Relaxed point defects in Nd7Pt3 (P63mc)

Each is one defect in a periodic cell, named by the atoms that it adds and removes. Nearby atoms may have rearranged, and its site needn't be the most stable one. Unless it was free, the lattice is the bulk crystal's, which may come from another functional.

One interstitial H atom (HNd14Pt6, net moment 0.9 μB), relaxed in r2SCAN with the lattice free:
21
Lattice="0.0307 -0.0205 6.4977 -5.0925 8.8581 -0.0523 -10.1852 0 -0.0488" pbc="T T T"
Nd -10.212 5.926 0.159
Nd -5.071 0.676 0.337
Nd -7.114 4.084 0.32
Nd -3.183 4.103 0.344
Nd -10.153 2.197 1.537
H -12.093 5.636 1.451
Nd -13.296 7.659 1.488
Nd -7.028 7.748 1.54
Pt -7.282 1.657 1.947
Pt -5.19 5.499 1.943
Pt -2.87 1.699 1.979
Nd -5.081 2.962 3.451
Nd -12.107 4.731 3.531
Nd -10.15 8.235 3.541
Nd -8.195 4.77 3.575
Nd -8.206 1.089 4.786
Nd -1.87 1.108 4.842
Nd -5.074 6.583 4.79
Pt -12.379 7.166 5.065
Pt -10.137 3.333 5.212
Pt -7.968 7.219 5.176
